Relaxed surfaces of ZrGaRhMg (F-43m)

Miller indices refer to the conventional cell with roughly a = 6.4 Å. A slab's termination, or an adsorbate's site, needn't be the most stable one. Unless it was free, the lattice is the bulk crystal's, which may come from another functional.

A (110) slab (7 Ga, 7 Mg, 7 Rh and 7 Zr atoms), relaxed in r2SCAN:
28
Lattice="4.525 0 0 0 6.3993 0 0 0 28.575" pbc="T T F"
Mg 2.262 4.127 6.402
Ga 0 3.09 7.509
Zr 0 6.225 7.573
Rh 2.262 1.595 7.719
Zr 2.262 3.402 9.555
Ga 2.262 0.041 9.758
Mg 0 1.667 9.786
Rh 0 4.934 9.808
Rh 2.262 1.713 12.007
Ga 0 3.267 12.028
Mg 2.262 4.835 11.979
Zr 0 0.093 12.05
Ga 2.262 0.085 14.287
Mg 0 1.707 14.287
Zr 2.262 3.299 14.287
Rh 0 4.891 14.287
Zr 0 0.093 16.525
Ga 0 3.267 16.547
Rh 2.262 1.713 16.568
Mg 2.262 4.835 16.596
Ga 2.262 0.041 18.817
Mg 0 1.667 18.789
Rh 0 4.934 18.767
Zr 2.262 3.402 19.02
Rh 2.262 1.595 20.856
Zr 0 6.225 21.002
Ga 0 3.09 21.066
Mg 2.262 4.127 22.173

A (210) slab (16 Ga, 16 Mg, 16 Rh and 16 Zr atoms), relaxed in r2SCAN with the first 20 atoms held:
64
Lattice="6.3993 0 0 0 14.3093 0 0 0 26.4474" pbc="T T F"
Mg 1.6 3.577 11.793
Rh 4.799 3.577 11.793
Rh 1.6 10.732 11.793
Mg 4.799 10.732 11.793
Zr 0 1.431 12.508
Ga 3.2 1.431 12.508
Ga 0 8.586 12.508
Zr 3.2 8.586 12.508
Rh 1.6 6.439 13.224
Mg 4.799 6.439 13.224
Mg 1.6 13.594 13.224
Rh 4.799 13.594 13.224
Ga 0 4.293 13.939
Zr 3.2 4.293 13.939
Zr 0 11.447 13.939
Ga 3.2 11.447 13.939
Rh 1.6 2.146 14.655
Mg 4.799 2.146 14.655
Mg 1.6 9.301 14.655
Rh 4.799 9.301 14.655
Mg 1.54 2.624 7.314
Mg 5.654 4.593 7.656
Rh 5.017 1.909 7.818
Mg 2.45 11.907 7.797
Ga 3.112 0.266 8.186
Ga 0.04 7.158 8.296
Zr 3.542 6.879 8.437
Zr 0.258 14.253 8.377
Rh 1.657 5.13 9.043
Rh 4.814 12.231 9.166
Zr 0.045 10.213 9.492
Zr 3.429 3.1 9.577
Ga 3.288 9.981 9.62
Ga 0.083 2.81 9.728
Mg 1.578 7.907 10.344
Mg 4.718 0.676 10.373
Rh 1.611 0.805 10.426
Rh 4.805 7.963 10.368
Zr 6.273 5.676 10.925
Zr 3.012 12.793 10.883
Ga 3.194 5.747 11.135
Ga 0.008 12.898 11.102
Ga 3.207 7.135 15.345
Ga 6.393 14.286 15.312
Zr 3.074 0.047 15.523
Zr 6.211 7.24 15.564
Rh 4.811 4.919 16.022
Mg 1.518 5.048 16.075
Rh 1.605 12.07 16.079
Mg 4.777 12.126 16.103
Ga 3.282 2.914 16.72
Ga 0.089 10.052 16.828
Zr 0.229 2.624 16.871
Zr 3.245 9.82 16.955
Rh 1.615 7.802 17.282
Rh 4.857 0.593 17.405
Zr 0.342 13.154 18.01
Zr 3.458 5.78 18.071
Ga 3.24 12.875 18.151
Ga 6.312 5.457 18.261
Rh 1.817 3.815 18.63
Mg 5.65 8.126 18.65
Mg 2.455 1.131 18.792
Mg 4.74 3.099 19.133

A (100) slab (10 Ga, 10 Mg, 10 Rh and 10 Zr atoms), relaxed in r2SCAN:
40
Lattice="6.3993 0 0 0 6.3993 0 0 0 30.9983" pbc="T T F"
Ga 3.2 3.2 7.714
Zr 0 3.2 7.875
Mg 1.982 0.832 8.295
Mg 4.418 5.567 8.295
Rh 4.792 1.681 9.17
Rh 1.608 4.718 9.17
Zr 0 0 10.609
Zr 3.2 3.2 10.585
Ga 0 3.2 10.736
Ga 3.2 0 10.765
Rh 1.582 1.585 12.318
Mg 4.805 1.607 12.285
Mg 1.594 4.793 12.285
Rh 4.817 4.814 12.318
Ga 0 0 13.898
Zr 3.2 0 13.895
Zr 0 3.2 13.899
Ga 3.2 3.2 13.888
Mg 1.603 1.6 15.499
Rh 4.793 1.6 15.499
Rh 1.606 4.799 15.499
Mg 4.796 4.799 15.499
Zr 0 0 17.099
Ga 3.2 0 17.11
Ga 0 3.2 17.1
Zr 3.2 3.2 17.103
Rh 1.582 1.614 18.68
Mg 4.805 1.593 18.713
Mg 1.594 4.806 18.713
Rh 4.817 4.785 18.68
Ga 3.2 3.2 20.233
Ga 0 0 20.262
Zr 3.2 0 20.413
Zr 0 3.2 20.389
Rh 4.792 1.518 21.829
Rh 1.608 4.881 21.829
Mg 1.982 2.367 22.703
Mg 4.418 4.032 22.703
Zr 0 0 23.124
Ga 3.2 0 23.284

A (331) slab (7 Ga, 7 Mg, 7 Rh and 7 Zr atoms), relaxed in r2SCAN with the first 10 atoms held:
28
Lattice="4.525 0 0 2.2625 9.862 0 0 0 24.9097" pbc="T T F"
Ga 2.262 0.519 10.803
Rh 2.262 8.824 11.17
Zr 4.525 7.267 11.537
Mg 2.262 5.71 11.904
Ga 4.525 4.152 12.271
Rh 2.262 2.595 12.638
Zr 4.525 1.038 13.005
Mg 4.525 9.343 13.372
Ga 2.262 7.786 13.739
Rh 4.525 6.229 14.106
Mg 2.263 4.658 7.499
Ga 4.525 2.835 8.008
Mg 4.525 7.411 8.101
Rh 2.262 1.647 8.48
Zr 2.262 9.708 8.718
Ga 2.263 6.761 9.438
Rh 4.525 5.13 9.669
Zr 2.262 3.622 10.085
Mg 4.525 2.027 10.506
Zr 2.263 4.864 14.621
Mg 4.525 3.132 14.772
Ga 2.263 1.391 15.312
Rh 2.263 9.835 15.466
Zr 4.525 8.116 15.944
Ga 4.525 5.023 16.689
Rh 2.263 3.46 16.761
Zr 4.525 1.86 17.274
Mg 2.263 6.321 17.505

A (100) slab (20 Ga, 20 Mg, 20 Rh and 20 Zr atoms), relaxed in r2SCAN:
80
Lattice="9.05 0 0 0 9.05 0 0 0 30.9983" pbc="T T F"
Mg 3.727 4.628 7.634
Ga 4.333 9.011 7.718
Ga 0.807 4.505 7.848
Zr 2.158 1.862 7.89
Mg 6.76 2.927 8.047
Mg 6.788 6.001 7.979
Mg 2.134 7.402 7.952
Zr 6.966 8.967 8.957
Rh 4.448 2.156 9.068
Rh 4.599 6.857 9.127
Rh 0.005 2.218 9.184
Rh 8.994 6.716 9.187
Zr 4.615 4.489 10.47
Zr 8.943 4.486 10.523
Ga 2.315 6.551 10.638
Zr 0.277 8.988 10.607
Zr 4.414 9.019 10.63
Ga 6.75 2.177 10.748
Ga 2.281 2.378 10.699
Ga 6.796 6.748 10.76
Mg 0.013 2.233 12.239
Mg 0.05 6.713 12.246
Mg 4.528 6.687 12.249
Rh 6.863 8.995 12.207
Mg 4.512 2.3 12.271
Rh 2.29 4.491 12.305
Rh 6.768 4.467 12.273
Rh 2.302 9.007 12.333
Ga 4.583 9.009 13.844
Zr 2.269 2.227 13.884
Zr 6.803 2.199 13.867
Ga 0.017 4.474 13.87
Ga 4.532 4.491 13.903
Zr 2.29 6.748 13.886
Zr 6.815 6.739 13.864
Ga 0.017 9 13.857
Rh 0.005 2.208 15.474
Rh 4.549 2.215 15.476
Mg 2.27 4.494 15.476
Mg 6.804 4.465 15.479
Rh 0.022 6.741 15.476
Rh 4.556 6.759 15.479
Mg 2.299 9.009 15.474
Mg 6.823 8.991 15.476
Ga 2.273 2.232 17.05
Ga 6.805 2.181 17.108
Zr 0.015 4.473 17.067
Zr 4.537 4.495 17.068
Ga 2.29 6.747 17.083
Ga 6.814 6.747 17.096
Zr 0.024 8.999 17.088
Zr 4.565 9.01 17.085
Rh 2.273 4.474 18.647
Rh 6.807 4.462 18.62
Mg 0.076 2.236 18.703
Mg 4.464 2.252 18.681
Mg 0.051 6.714 18.706
Mg 4.531 6.751 18.713
Rh 2.296 9.046 18.679
Rh 6.818 8.951 18.746
Ga 4.587 0.014 20.205
Ga 0.016 9.018 20.193
Zr 6.795 2.35 20.323
Ga 0.213 4.449 20.314
Ga 4.386 4.483 20.254
Zr 6.826 6.487 20.346
Zr 2.278 6.871 20.429
Zr 2.275 2.148 20.483
Rh 8.957 2.165 21.825
Rh 0.048 6.82 21.765
Rh 4.546 6.759 21.768
Rh 4.608 2.316 21.884
Zr 6.847 8.848 21.995
Mg 3.836 0.004 22.906
Mg 8.412 4.63 23
Mg 0.763 9.026 22.973
Zr 4.902 4.606 23.062
Ga 2.259 5.957 23.104
Ga 6.803 2.431 23.234
Mg 2.136 3.037 23.319
